Relaxed structures from a DFT study of the gas-phase silylation CuCl + Si2Cl6 → Cu(SiCl3) + SiCl4

They can include metastable forms and fragments. Learned potentials proposed many of the starting structures.

A free molecule (3 Cl, 1 Cu and 1 Si atoms, singlet), relaxed in ωB97X-D3(BJ):
5
pbc="F F F"
Cu -0.047 -1.547 1.661
Cl -1.866 0.398 -0.733
Si -0.001 -0.026 0.028
Cl 0.778 1.783 0.631
Cl 1.136 -0.609 -1.587

The products' complex (7 Cl, 1 Cu and 2 Si atoms, singlet), relaxed in ωB97X-D3(BJ):
10
pbc="F F F"
Cu 0.431 0.45 1.125
Cl -2.053 -1.268 -0.145
Cl 1.057 -1.864 -1.111
Si -0.364 -2.269 0.239
Cl -0.695 -4.241 0.396
Cl 0.335 -1.641 2.096
Si 0.357 2.23 -0.235
Cl 1.529 1.98 -1.929
Cl 0.952 4.047 0.549
Cl -1.547 2.576 -0.984

The reactants' complex (7 Cl, 1 Cu and 2 Si atoms, singlet), relaxed in ωB97X-D3(BJ):
10
pbc="F F F"
Cu -2.106 -0.58 1.107
Cl -2.237 -1.29 3.075
Cl 0.234 2.306 -2.122
Si -0.18 1.093 -0.562
Cl -0.336 2.141 1.15
Cl -2.047 0.24 -0.965
Si 1.352 -0.63 -0.429
Cl 1.318 -1.589 -2.212
Cl 3.174 0.184 -0.102
Cl 0.828 -1.875 1.061
